Relaxed structures: amorphous SiO2/HfO2 with an oxide layer of 75% Ta and 25% C

Each slab has the added oxide between SiO2 below and HfO2 above. Learned potentials melted, quenched and relaxed it. DFT then relaxed only its middle, for up to 12 steps.

A slab (C2Hf24O115Si24Ta6), relaxed in r2SCAN:
171
Lattice="10.5 0 0 0 10.5 0 0 0 30" pbc="T T F"
O 9.397 2.346 5.261
O 0.727 4.237 5.295
O 8.346 4.826 5.268
O 1.41 1.772 5.731
Si 9.644 3.925 5.663
O 10.32 10.194 5.752
O 3.377 3.662 5.938
O 6.551 6.678 5.875
Si 10.37 1.303 6.047
Si 1.814 3.294 6.141
O 2.364 9.515 6.256
Si 7.235 5.285 6.385
O 6.019 4.172 6.53
O 4.699 8.564 6.48
Si 0.819 9.331 6.707
O 4.219 6.012 6.8
Si 4.443 4.417 6.922
Si 5.361 7.169 6.867
O 0.429 7.787 7.035
O 9.6 4.135 7.25
Si 3.451 9.07 7.384
O 9.992 1.498 7.629
O 1.483 3.366 7.739
O 7.773 5.666 7.894
O 2.749 7.837 8.222
O 0.869 9.965 8.207
O 4.112 3.984 8.447
Si 0.24 4.218 8.368
Si 1.226 7.245 8.384
O 5.928 7.349 8.395
O 4.053 10.207 8.387
O 0.948 5.666 8.48
Si 10.428 0.563 8.882
O 8.981 10.323 8.967
Si 7.278 6.672 9.072
O 8.555 7.586 9.423
O 9.869 3.604 9.605
O 0.538 7.923 9.726
Si 3.425 4.036 9.909
Si 4.819 9.953 9.874
O 6.479 10.027 9.868
O 0.704 1.1 10.151
O 1.909 3.453 10.194
Si 8.015 10.463 10.239
O 6.971 6.082 10.549
Si 9.62 8.096 10.54
O 8.273 1.52 10.707
O 4.359 3.02 10.691
O 3.383 5.455 10.689
O 4.155 8.688 10.681
O 4.461 0.596 10.914
Si 9.142 2.903 10.889
Si 1.256 2.283 11.123
O 8.829 9.409 11.199
O 8.116 3.93 11.481
Si 4.016 1.857 11.731
O 10.409 2.709 11.913
Si 7.182 5.165 11.861
O 10.002 7.359 11.937
O 2.426 1.742 12.081
O 5.705 4.632 12.109
Si 3.597 8.517 12.222
Si 3.157 5.701 12.297
O 1.952 8.543 12.432
O 1.591 5.968 12.6
O 4.02 7.018 12.685
Si 0.839 7.378 12.857
O 4.84 2.245 13.055
O 4.359 9.582 13.198
Si 5.027 3.842 13.336
O 3.524 4.473 13.295
O 7.798 5.63 13.308
O 0.19 0.554 14.24
O 8.78 9.731 14.244
C 9.729 10.396 14.248
O 0.342 7.491 14.408
O 5.94 4.109 14.59
O 6.307 0.882 14.746
O 3.179 1.03 14.937
Ta 7.792 4.722 15.042
Ta 5.032 9.935 14.971
O 6.24 8.566 15.323
C 2.468 1.73 15.543
O 8.003 2.957 15.638
O 9.496 5.427 15.676
O 3.608 8.822 15.676
O 1.754 2.415 16.132
Ta 10.385 7.072 16.236
Ta 6.744 1.659 16.428
O 6.913 5.643 16.394
O 8.584 7.734 16.652
O 1.118 8.557 16.723
O 5.133 0.291 16.786
O 1.617 6.137 16.75
O 8.182 0.53 16.899
Ta 6.652 7.578 16.924
O 5.44 3.035 16.995
O 4.775 6.782 17.036
Ta 2.837 7.774 17.032
Hf 5.3 4.715 18.007
O 6.386 8.933 18.252
O 3.189 9.285 18.385
O 7.228 3.934 18.517
O 3.268 4.261 18.459
O 10.206 6.709 18.496
O 6.691 1.258 18.688
O 10.383 1.416 18.686
O 10.291 4.189 18.68
O 6.865 6.482 18.71
O 10.323 9.456 18.728
Hf 4.92 0.162 18.849
Hf 8.7 0.192 18.821
O 3.213 1.333 18.754
O 2.93 6.854 18.76
Hf 1.531 5.325 18.91
Hf 1.492 0.113 19.099
Hf 8.615 5.269 19.122
O 5.177 3.924 19.967
Hf 3.388 2.87 20.099
O 8.327 9.12 20.136
Hf 6.843 2.729 20.176
Hf 10.337 2.783 20.205
Hf 6.643 7.913 20.192
Hf 10.229 8.01 20.162
Hf 3.333 8.037 20.297
O 4.989 9.264 20.328
O 1.618 3.872 20.378
O 1.566 9.15 20.48
O 8.554 1.382 20.552
O 5.024 1.458 20.612
O 8.582 3.921 20.604
O 1.347 6.568 20.633
O 1.476 1.36 20.68
O 8.557 6.647 20.659
O 4.963 6.751 20.699
O 3.256 2.557 22.306
O 6.756 2.558 22.306
O 10.25 2.56 22.308
O 3.255 7.808 22.318
O 6.756 7.81 22.319
O 10.248 7.812 22.32
O 3.257 0.03 22.503
O 6.758 0.03 22.506
O 10.257 0.032 22.506
O 3.258 5.283 22.509
O 6.759 5.283 22.511
O 10.258 5.285 22.514
Hf 1.507 1.146 22.789
Hf 5.009 1.145 22.789
Hf 8.507 1.148 22.792
Hf 1.507 6.398 22.803
Hf 5.009 6.397 22.803
Hf 8.507 6.401 22.806
Hf 3.258 3.808 23.892
Hf 6.759 3.807 23.894
Hf 10.258 3.809 23.895
Hf 3.257 9.063 23.898
Hf 6.757 9.063 23.901
Hf 10.256 9.065 23.902
O 1.506 2.515 24.26
O 5.007 2.514 24.261
O 8.506 2.515 24.266
O 1.511 4.955 24.326
O 5.008 4.954 24.325
O 8.509 4.956 24.327
O 1.504 7.769 24.273
O 5.006 7.768 24.275
O 8.504 7.769 24.281
O 1.508 10.21 24.32
O 5.006 10.21 24.321
O 8.508 10.212 24.323

A slab (C2Hf24O115Si24Ta6), relaxed in r2SCAN:
171
Lattice="10.5 0 0 0 10.5 0 0 0 30" pbc="T T F"
O 9.19 0.723 5.298
O 6.332 1.3 5.277
O 3.861 0.31 5.44
O 1.359 10.039 5.524
O 3.289 8.157 5.704
O 3.444 5.372 5.856
Si 7.74 1.018 6.051
Si 4.929 1.329 6.131
Si 2.856 9.693 6.086
Si 10.483 0.13 6.169
O 4.402 2.863 6.211
Si 3.821 6.833 6.483
O 5.456 6.79 6.5
Si 3.469 4.04 6.806
O 7.414 4.981 6.77
O 7.447 10.14 6.833
O 1.947 3.514 6.856
O 8.003 7.577 6.866
O 0.426 1.409 7.039
O 7.867 2.301 7.038
O 9.841 3.925 7.004
O 9.927 9.384 7.042
Si 6.879 6.454 7.195
Si 0.567 2.962 7.43
Si 8.284 3.799 7.466
Si 8.409 9.022 7.471
O 5.157 0.792 7.664
O 3.045 9.826 7.717
O 3.082 6.84 7.961
O 3.98 4.497 8.311
O 5.314 8.679 8.484
Si 4.472 10.071 8.49
O 6.716 6.516 8.814
O 0.556 2.949 9.048
O 8.104 3.951 9.057
O 8.279 9.181 9.063
Si 3.44 5.809 9.155
Si 5.775 7.538 9.615
O 0.304 0.215 10.012
O 4.487 0.254 9.975
O 2.143 5.407 10.001
O 4.51 6.633 10.093
Si 0.109 1.846 10.19
O 6.391 2.301 10.341
Si 7.823 3.076 10.394
O 9.038 2.019 10.485
O 9.824 8.085 10.635
Si 8.253 8.703 10.585
O 6.745 8.118 10.815
Si 5.107 1.468 10.916
Si 10.333 9.605 11.119
O 3.898 2.459 11.354
O 10.37 5.121 11.381
O 0.99 2.093 11.537
Si 1.475 5.415 11.474
O 8.748 9.929 11.577
O 7.959 4.072 11.677
O 1.688 6.9 12.067
O 5.603 0.725 12.274
O 0.981 9.439 12.252
O 2.233 4.335 12.402
Si 9.079 5.019 12.368
Ta 2.435 2.422 12.667
O 8.312 6.455 12.689
O 4.877 5.642 12.832
Si 1.205 8.047 13.062
O 3.108 0.635 13.153
Si 4.612 0.161 13.42
C 5.599 5.116 13.585
O 4.946 9.09 13.643
O 9.661 4.53 13.814
O 10.287 7.71 13.755
Si 8.72 7.389 13.973
O 7.86 8.746 14.19
O 6.338 4.605 14.343
O 2.276 8.063 14.284
O 1.413 2.549 14.377
O 3.806 2.979 14.513
O 5.194 0.633 14.903
O 8.755 1.086 15.091
Ta 6.244 9.139 15.113
Si 2.414 3.505 15.244
O 1.651 4.968 15.159
O 8.668 6.501 15.333
Ta 10.14 5.287 15.525
O 5.899 7.401 15.575
C 9.377 0.284 15.667
Ta 2.406 6.944 15.812
O 3.895 5.71 15.921
O 9.992 9.954 16.231
O 0.609 6.797 16.326
Ta 4.395 1.815 16.35
O 2.921 3.171 16.771
O 6.545 9.685 16.836
O 6.016 2.491 16.889
O 9.78 4.159 16.872
Ta 5.425 6.181 17.015
O 3.142 8.05 17.047
O 3.521 0.41 17.172
O 6.857 5.096 17.26
O 5.487 7.452 18.403
O 4.564 5.059 18.476
O 1.068 0.005 18.613
Hf 2.825 9.456 18.62
O 8.381 0.017 18.675
Hf 6.338 3.628 18.718
O 1.363 5.168 18.662
O 8.332 7.92 18.749
O 4.535 2.44 18.809
O 1.222 2.656 18.766
O 8.255 2.932 18.793
O 1.148 8.031 18.788
Hf 10.132 3.869 18.899
Hf 6.693 9.286 18.893
Hf 2.913 3.852 19.081
Hf 9.994 9.265 19.145
O 4.789 9.919 19.067
O 6.632 5.352 20.025
O 9.798 5.471 20.044
Hf 1.319 6.599 20.134
Hf 8.27 1.385 20.222
Hf 4.771 6.541 20.207
Hf 4.744 1.072 20.31
Hf 1.209 1.285 20.261
Hf 8.169 6.645 20.284
O 2.887 0.152 20.388
O 3.162 7.887 20.354
O 6.627 0.171 20.459
O 3.075 5.37 20.499
O 9.982 0.158 20.623
O 6.422 2.652 20.609
O 2.899 2.683 20.747
O 10.006 2.719 20.676
O 6.459 7.921 20.701
O 10.003 7.929 20.742
O 1.246 1.544 22.345
O 4.742 1.545 22.347
O 8.245 1.544 22.346
O 1.246 6.795 22.35
O 4.743 6.794 22.351
O 8.242 6.796 22.35
O 1.243 4.066 22.538
O 4.744 4.067 22.543
O 8.244 4.067 22.541
O 1.244 9.316 22.541
O 4.747 9.319 22.54
O 8.243 9.316 22.544
Hf 2.993 2.949 22.831
Hf 6.493 2.949 22.831
Hf 9.994 2.948 22.831
Hf 2.995 8.199 22.834
Hf 6.492 8.198 22.837
Hf 9.994 8.198 22.835
Hf 1.244 0.283 23.927
Hf 4.745 0.283 23.928
Hf 8.245 0.282 23.929
Hf 1.244 5.532 23.929
Hf 4.743 5.533 23.932
Hf 8.244 5.533 23.93
O 2.992 1.573 24.303
O 6.495 1.567 24.298
O 9.994 1.568 24.3
O 2.994 6.823 24.306
O 6.491 6.818 24.306
O 9.994 6.819 24.304
O 2.991 4.381 24.358
O 6.495 4.377 24.36
O 9.994 4.379 24.358
O 2.995 9.633 24.357
O 6.493 9.627 24.365
O 9.995 9.629 24.361

A slab (C2Hf24O115Si24Ta6), relaxed in r2SCAN:
171
Lattice="10.5 0 0 0 10.5 0 0 0 30" pbc="T T F"
O 3.067 4.83 5.279
O 4.667 7.1 5.347
O 5.625 4.54 5.399
O 2.52 8.545 5.474
O 5.421 1.825 5.659
O 1.335 2.779 5.688
O 0.708 10.421 5.731
Si 4.436 5.567 5.793
O 0.04 7.7 5.809
O 4.965 9.688 5.791
O 9.241 5.176 5.919
Si 4.02 8.399 6.083
O 3.071 0.876 6.18
O 7.597 3.036 6.158
Si 1.106 8.886 6.191
Si 1.522 1.25 6.294
Si 5.995 3.208 6.263
Si 2.011 4.146 6.321
Si 4.64 0.647 6.425
Si 10.241 6.297 6.587
O 1.077 5.396 6.775
Si 8.636 4.002 6.888
O 4.352 5.691 7.413
O 9.753 3.099 7.63
O 2.792 3.655 7.674
O 3.855 8.33 7.713
O 1.115 1.322 7.839
O 5.402 3.393 7.788
O 1.316 8.785 7.818
O 5.012 0.699 8.009
O 7.817 4.798 8.045
O 9.558 6.74 8.006
Si 4.153 4.334 8.273
Si 10.461 2.067 8.647
Si 2.661 8.774 8.735
Si 8.626 5.834 8.974
O 2.991 10.197 9.34
Si 4.208 0.731 9.422
O 9.547 1.037 9.44
O 0.888 3.062 9.564
O 3.444 2.075 9.777
O 3.477 4.503 9.767
O 7.669 6.835 9.79
O 2.6 7.807 10.033
Si 2.417 3.265 10.112
O 9.486 5.123 10.145
O 5.332 6.048 10.53
O 5.191 0.454 10.659
O 6.445 8.737 10.836
Si 6.539 7.123 10.89
Si 9.319 0.681 11.009
O 7.725 0.644 11.181
O 1.259 5.961 11.166
O 9.836 9.677 11.387
Si 6.407 10.238 11.427
Si 10.213 5.622 11.507
Si 2.311 7.141 11.473
O 2.034 3.272 11.678
O 10.09 1.821 11.851
O 2.074 0.272 11.976
O 9.553 6.981 12.132
Si 4.996 5.803 12.168
O 3.585 6.63 12.317
Si 0.597 2.979 12.404
O 10.231 4.349 12.508
O 6.387 6.692 12.496
O 1.534 8.193 12.511
C 2.909 0.837 12.557
Ta 10.273 8.628 12.907
O 4.916 4.422 13.005
O 6.245 10.176 13.021
O 3.756 1.389 13.119
O 1.208 2.48 13.801
O 10.02 10.15 14.026
O 6.107 2.077 14.177
Si 6.218 0.453 14.444
O 9.948 7.564 14.658
Ta 5.156 3.59 14.854
O 5.864 5.357 15.197
O 7.614 0.118 15.278
O 9.687 2.631 15.258
O 4.966 10.382 15.256
O 3.354 3.269 15.401
O 7.916 7.063 15.36
C 9.216 7.042 15.54
Ta 9.498 0.869 15.567
Ta 1.42 2.983 15.607
O 0.855 4.745 15.616
O 0.953 1.003 16.075
Si 6.561 6.415 16.186
O 2.511 8.834 16.269
O 5.692 7.759 16.505
O 5.87 3.077 16.57
O 9.695 6.569 16.611
O 9.848 9.652 16.774
Hf 4.388 9.366 16.851
Ta 1.309 9.827 17.302
O 8.597 1.328 17.363
Ta 0.096 4.962 17.495
Hf 7.878 9.715 17.55
O 0.966 3.195 17.566
O 6.872 5.777 17.607
O 6.052 0.149 17.696
O 3.128 0.299 17.728
Hf 6.382 2.063 18.157
O 9.094 4.573 18.482
O 7.53 8.163 18.712
O 1.08 8.654 18.668
O 1.123 5.678 18.795
O 4.578 8.544 18.756
O 0.896 0.709 18.924
O 4.352 5.557 18.933
Hf 5.825 6.89 18.96
O 4.728 2.518 19.23
Hf 2.807 1.587 19.291
O 8.325 10.409 19.332
Hf 9.567 1.548 19.472
O 7.674 2.596 19.631
O 2.448 3.315 20.16
Hf 4.318 4.375 20.41
Hf 8.308 4.386 20.433
O 10.092 3.18 20.505
Hf 1.044 4.734 20.629
O 6.375 5.142 20.611
Hf 0.804 9.303 20.607
Hf 7.738 9.035 20.713
Hf 4.396 9.202 20.711
O 3.072 0.485 20.839
O 6.024 7.824 20.816
O 9.652 8.355 20.848
O 2.622 8.442 20.95
O 6.209 10.459 21.05
O 10.011 0.496 21.102
O 2.821 5.57 21.148
O 9.751 5.641 21.081
O 1.043 4.415 22.712
O 4.54 4.413 22.714
O 8.04 4.414 22.712
O 1.042 9.665 22.711
O 4.54 9.663 22.712
O 8.042 9.664 22.709
O 1.043 1.692 22.905
O 4.543 1.691 22.906
O 8.042 1.69 22.905
O 1.043 6.941 22.906
O 4.542 6.939 22.909
O 8.043 6.94 22.905
Hf 2.792 0.578 23.196
Hf 6.292 0.577 23.195
Hf 9.792 0.578 23.194
Hf 2.791 5.827 23.198
Hf 6.292 5.827 23.197
Hf 9.793 5.827 23.196
Hf 1.043 3.163 24.295
Hf 4.543 3.162 24.296
Hf 8.042 3.162 24.295
Hf 1.042 8.414 24.295
Hf 4.543 8.413 24.296
Hf 8.043 8.413 24.293
O 2.793 2.015 24.72
O 6.292 2.017 24.72
O 9.792 2.015 24.719
O 2.789 4.457 24.672
O 6.292 4.458 24.671
O 9.792 4.456 24.669
O 2.792 7.266 24.721
O 6.294 7.268 24.719
O 9.792 7.266 24.72
O 2.79 9.708 24.669
O 6.293 9.708 24.668
O 9.79 9.707 24.666

A slab (C2Hf24O115Si24Ta6), relaxed in r2SCAN:
171
Lattice="10.5 0 0 0 10.5 0 0 0 30" pbc="T T F"
O 4.816 9.271 5.291
O 5.303 1.534 5.417
O 2.946 6.941 5.514
O 7.318 10.379 5.502
O 1.127 8.597 5.605
O 5.71 4.229 5.718
Si 5.718 0.02 5.865
O 1.994 0.681 5.934
O 5.503 6.865 5.999
Si 4.252 7.87 6.007
O 0.053 6.23 6.081
O 7.854 5.862 6.217
Si 1.434 7.113 6.2
O 9.991 10.393 6.208
Si 5.011 2.874 6.299
O 3.381 3.003 6.265
O 0.699 2.908 6.375
Si 1.025 9.971 6.433
Si 8.499 0.38 6.514
O 8.59 2.023 6.492
Si 6.28 5.552 6.505
Si 2.096 2.129 6.69
Si 9.253 5.872 7.049
Si 9.8 2.844 7.222
O 5.594 0.103 7.488
O 3.852 8.416 7.474
O 9.397 4.352 7.588
O 5.571 2.79 7.844
O 1.685 7.072 7.819
O 1.512 9.627 7.963
O 8.112 10.235 7.957
O 6.005 5.307 8.106
O 2.183 1.842 8.295
O 9.069 6.907 8.312
Si 2.499 8.381 8.355
O 10.091 1.973 8.558
Si 6.66 10.375 8.67
Si 5.738 3.947 8.983
O 6.235 8.851 9.134
Si 1.037 2.233 9.349
O 1.585 3.706 9.834
O 4.326 3.983 9.811
O 2.872 8.572 9.874
O 6.911 3.639 10.02
Si 9.017 6.645 9.961
O 6.809 0.696 10.066
O 2.691 5.992 10.139
O 9.06 5.06 10.336
Si 2.907 4.433 10.437
Si 6.213 8.057 10.532
O 7.6 7.195 10.573
O 0.808 1.44 10.722
O 10.315 7.289 10.724
O 4.864 7.182 10.804
Si 3.248 7.336 10.832
Si 8.12 3.951 11.046
O 8.924 2.552 11.326
Si 6.877 0.14 11.611
O 6.152 9.203 11.674
O 3.204 0.073 11.915
Si 10.377 2.074 11.9
O 2.931 4.334 12.099
O 2.246 7.63 12.09
Si 0.603 7.388 12.169
O 8.35 10.287 12.208
O 6.08 1.212 12.507
O 7.547 4.509 12.464
O 0.487 3.393 12.554
O 10.427 8.692 12.881
O 10.457 0.913 13.007
O 0.493 6.01 13.014
C 2.812 10.327 12.971
Si 9.612 10.052 13.196
O 5.362 7.307 13.374
Ta 1.677 4.502 13.498
O 2.411 10.089 14.047
Si 5.703 1.476 14.058
O 4.131 1.684 14.32
Ta 7.551 4.383 14.379
C 6.018 7.304 14.358
O 6.538 2.801 14.498
O 9.23 4.092 14.735
O 2.557 5.807 14.711
O 6.895 6.322 14.743
O 1.971 3.081 14.785
O 9.287 10.074 14.781
O 6.287 0.26 14.961
O 5.938 8.118 15.409
Ta 2.756 1.573 15.78
O 1.159 0.682 16.325
O 4.114 0.154 16.425
O 7.153 4.546 16.465
O 4.402 5.433 16.63
Ta 2.556 6.127 16.558
Ta 5.821 9.885 16.6
Ta 9.525 10.49 16.613
O 0.731 5.677 16.683
O 8.96 1.825 16.908
Hf 6.254 6.45 16.891
O 2.454 7.921 17.015
O 10.318 8.612 16.974
O 7.769 9.943 17.001
O 3.383 2.716 17.127
O 5.237 8.282 17.639
Hf 9.884 6.725 17.687
O 7.935 7.01 17.703
Hf 8.049 3.312 17.758
Hf 4.401 3.921 18.355
Hf 1.344 9.061 18.389
O 5.751 0.189 18.533
O 9.383 4.737 18.483
O 6.24 2.803 18.599
O 2.776 5.28 18.559
O 10.204 10.464 18.588
O 5.856 5.434 18.664
O 2.682 0.057 18.871
O 0.541 7.312 19.197
Hf 4.499 9.2 19.336
O 8.557 2.569 19.744
O 2.844 8.134 19.74
O 4.013 2.655 19.938
Hf 6.07 1.369 20.123
O 0.636 2.471 20.209
O 5.835 8.108 20.229
Hf 9.68 0.891 20.279
Hf 2.436 1.391 20.342
Hf 9.688 4.162 20.347
Hf 2.412 6.277 20.266
Hf 6.175 6.245 20.436
O 4.458 0.185 20.828
O 7.749 0.306 20.762
O 4.302 5.514 20.833
O 0.854 5.163 20.879
O 7.92 5.183 20.861
O 0.913 10.48 20.903
O 2.604 1.33 22.492
O 6.1 1.326 22.494
O 9.604 1.325 22.498
O 2.606 6.58 22.5
O 6.102 6.576 22.503
O 9.601 6.576 22.503
O 9.605 4.049 22.694
O 2.599 4.053 22.695
O 6.1 4.052 22.694
O 2.6 9.304 22.698
O 6.103 9.299 22.693
O 9.601 9.3 22.689
Hf 0.852 5.164 22.987
Hf 4.351 5.166 22.988
Hf 7.854 5.166 22.985
Hf 0.85 10.416 22.979
Hf 4.353 10.414 22.98
Hf 7.851 10.415 22.979
Hf 2.601 2.577 24.08
Hf 6.1 2.579 24.078
Hf 9.602 2.579 24.081
Hf 2.601 7.83 24.084
Hf 6.103 7.828 24.084
Hf 9.602 7.832 24.082
O 7.845 1.287 24.45
O 0.859 1.284 24.453
O 4.353 1.284 24.452
O 0.85 3.724 24.513
O 4.347 3.724 24.508
O 7.853 3.726 24.505
O 0.858 6.536 24.456
O 4.352 6.533 24.462
O 7.853 6.536 24.458
O 0.847 8.977 24.507
O 4.353 8.973 24.506
O 7.852 8.977 24.506

A slab (C2Hf24O115Si24Ta6), relaxed in r2SCAN:
171
Lattice="10.5 0 0 0 10.5 0 0 0 30" pbc="T T F"
O 3.835 1.949 5.334
O 5.42 7.312 5.333
O 4.566 9.791 5.416
O 7.179 9.641 5.494
O 4.214 4.76 5.581
O 2.009 0.063 5.767
O 0.617 8.298 5.824
O 9.753 10.49 5.826
O 2.869 7.014 5.872
Si 5.799 8.831 5.899
Si 3.579 0.453 5.977
O 0.619 5.64 5.96
Si 4.319 6.324 6.076
O 7.817 1.751 6.183
Si 3.627 3.347 6.18
Si 8.202 0.136 6.306
Si 0.658 9.84 6.322
O 2.006 3.444 6.357
Si 1.352 7.005 6.42
O 9.778 3.491 6.468
Si 0.667 4.243 6.79
Si 8.435 2.931 7.168
O 5.976 8.555 7.492
O 3.978 0.544 7.555
O 4.425 3.103 7.576
O 7.401 4.099 7.691
O 4.625 6.351 7.679
O 0.725 9.852 7.931
O 8.092 10.269 7.901
O 1.272 7.04 8.054
Si 4.677 1.736 8.414
O 0.771 4.534 8.389
O 8.822 2.155 8.535
Si 5.634 7.336 8.505
O 6.238 1.427 8.738
Si 7.788 0.97 8.949
O 6.863 6.361 8.955
Si 7.253 4.774 9.223
Si 1.05 5.93 9.187
Si 1.165 9.868 9.447
O 2.656 9.328 9.583
O 0.993 0.95 9.84
O 3.919 1.72 9.818
O 4.978 8.101 9.787
O 2.405 5.736 10.004
O 6.106 4.037 10.121
O 10.361 6.509 10.14
O 8.599 4.523 10.159
O 0.134 9.101 10.414
O 8.037 0.55 10.463
Si 3.811 8.879 10.639
Si 1.347 1.917 11.022
O 0.299 3.083 11.121
Si 10.044 7.777 11.107
Si 4.268 1.422 11.409
O 4.563 5.627 11.414
Si 3.055 6.143 11.437
O 4.247 10.211 11.441
Si 9.329 3.852 11.48
Si 5.297 4.202 11.539
O 8.484 8.068 11.501
O 3.114 7.758 11.597
Si 7.538 1.26 11.847
O 5.947 1.392 11.833
O 4.228 3.056 11.85
O 2.492 1.47 11.978
O 8.39 2.634 12.024
O 2.111 5.399 12.515
O 0.285 7.545 12.542
O 9.806 4.91 12.592
O 6.262 4.309 12.839
O 5.777 8.204 12.891
O 8.044 0.164 12.965
Ta 7.688 8.813 13.083
Ta 0.671 6.051 13.596
C 5.311 8.743 14
Si 5.892 4.838 14.324
O 8.675 8.044 14.315
O 4.476 5.6 14.428
O 4.146 8.663 14.42
O 1.319 3.746 14.592
O 7.07 5.896 14.627
O 1.984 6.828 14.724
O 6.226 9.363 14.685
O 10.074 5.887 15.191
C 1.694 2.911 15.308
O 5.87 3.594 15.406
Ta 8.401 6.427 15.846
Ta 3.596 6.664 15.798
O 2.047 2.048 15.994
O 4.887 0.838 16.155
O 5.313 7.359 16.347
Hf 4.962 9.314 16.734
Ta 5.759 2.322 16.804
O 3.102 5.192 16.823
O 8.243 7.955 16.868
O 3.101 8.371 16.872
O 7.356 1.42 17.025
O 8.081 5.041 17.045
O 4.396 2.564 18.223
O 6.307 9.431 18.32
O 3.973 10.133 18.514
O 6.734 3.304 18.591
O 1.759 3.127 18.727
O 9.297 3.235 18.66
O 1.454 6.666 18.681
O 1.461 10.188 18.741
O 8.985 10.178 18.735
Hf 2.725 5.048 18.819
O 9.238 6.502 18.762
O 3.953 6.715 18.804
Hf 8.037 8.292 18.85
Hf 8.193 1.53 18.894
O 6.787 6.479 18.854
Hf 2.777 1.317 19.023
Ta 8.108 4.913 19.03
Hf 2.716 8.387 18.958
O 4.269 4.682 20.145
Hf 5.387 10.014 20.136
Hf 5.416 3.042 20.152
Hf 0.254 3.16 20.185
Hf 0.141 6.637 20.23
Hf 5.365 6.612 20.208
Hf 0.047 10.121 20.19
O 4.237 1.33 20.445
O 6.812 1.285 20.407
O 9.604 1.449 20.419
O 9.496 8.364 20.373
O 9.481 4.837 20.495
O 4.197 8.445 20.462
O 6.827 4.752 20.64
O 1.532 4.91 20.618
O 1.491 8.364 20.648
O 6.766 8.394 20.628
O 1.579 1.405 20.662
O 0.406 3.099 22.303
O 5.651 3.115 22.302
O 0.409 6.602 22.304
O 5.654 6.605 22.302
O 0.402 10.108 22.297
O 5.653 10.102 22.294
O 2.93 3.109 22.501
O 8.179 3.108 22.496
O 2.933 6.606 22.497
O 8.185 6.603 22.491
O 2.93 10.107 22.49
O 8.176 10.104 22.501
Hf 1.815 1.356 22.783
Hf 7.067 1.357 22.783
Hf 1.817 4.857 22.789
Hf 7.064 4.857 22.786
Hf 1.817 8.357 22.781
Hf 7.066 8.352 22.783
Hf 4.401 3.108 23.887
Hf 9.651 3.104 23.885
Hf 4.402 6.607 23.887
Hf 9.65 6.602 23.884
Hf 4.401 10.106 23.878
Hf 9.653 10.103 23.882
O 5.693 1.358 24.25
O 0.444 1.352 24.257
O 3.253 1.355 24.309
O 8.504 1.357 24.31
O 0.444 4.852 24.259
O 3.253 4.86 24.318
O 5.695 4.859 24.261
O 8.503 4.857 24.313
O 8.504 8.349 24.31
O 0.444 8.359 24.251
O 3.254 8.36 24.308
O 5.694 8.357 24.254
